Relaxed structures from a DFT study of gaseous HfCp2H; name: bis(cyclopentadienyl)hydridohafnium

They can include metastable forms and fragments. An ion may have rearranged or come apart. Learned potentials proposed many of the starting structures.

The neutral form of HfCp2H (10 C, 11 H and 1 Hf atoms, doublet), relaxed in ωB97X-D3(BJ):
22
pbc="F F F"
Hf 0.308 0.274 0.375
C -1.614 1.539 -0.502
C -1.405 2.045 0.809
C -1.663 1.01 1.735
C -2.035 -0.156 1.012
C -2.017 0.178 -0.373
H -1.54 2.105 -1.43
H -1.06 3.048 1.061
H -1.552 1.083 2.816
H -2.332 -1.112 1.443
H -2.29 -0.486 -1.192
C 1.457 -0.358 -1.714
C 2.485 -0.275 -0.736
C 2.263 -1.28 0.232
C 1.094 -2.003 -0.131
C 0.604 -1.438 -1.345
H 1.37 0.257 -2.609
H 3.285 0.465 -0.71
H 2.863 -1.441 1.127
H 0.686 -2.87 0.388
H -0.26 -1.789 -1.908
H 1.355 1.204 1.652

The cation of HfCp2H (10 C, 11 H and 1 Hf atoms, charge +1, singlet), relaxed in ωB97X-D3(BJ):
22
pbc="F F F"
Hf 0.265 0.106 0.534
C -1.438 1.527 -0.467
C -1.267 1.996 0.866
C -1.682 0.959 1.743
C -2.14 -0.136 0.954
C -1.996 0.219 -0.41
H -1.217 2.09 -1.376
H -0.888 2.974 1.16
H -1.681 1.01 2.834
H -2.554 -1.074 1.331
H -2.279 -0.394 -1.266
C 1.311 -0.334 -1.613
C 2.378 -0.186 -0.684
C 2.288 -1.252 0.25
C 1.188 -2.078 -0.121
C 0.587 -1.514 -1.274
H 1.109 0.316 -2.466
H 3.128 0.604 -0.683
H 2.966 -1.421 1.089
H 0.874 -2.996 0.38
H -0.262 -1.926 -1.819
H 1.31 1.512 1.039

The anion of HfCp2H (10 C, 11 H and 1 Hf atoms, charge -1, triplet), relaxed in ωB97X-D3(BJ):
22
pbc="F F F"
Hf 0.343 0.094 0.403
C -1.777 0.267 1.699
C -2.093 0.162 0.308
C -1.615 1.341 -0.345
C -1.003 2.176 0.642
C -1.104 1.505 1.891
H -2.024 -0.457 2.474
H -2.632 -0.661 -0.164
H -1.725 1.578 -1.404
H -0.557 3.156 0.472
H -0.681 1.856 2.833
C 0.75 -0.508 -1.926
C 2.043 -0.212 -1.393
C 2.337 -1.197 -0.411
C 1.248 -2.108 -0.33
C 0.258 -1.679 -1.269
H 0.242 0.046 -2.717
H 2.696 0.606 -1.698
H 3.225 -1.216 0.22
H 1.188 -2.982 0.317
H -0.691 -2.178 -1.47
H 1.572 0.409 1.868
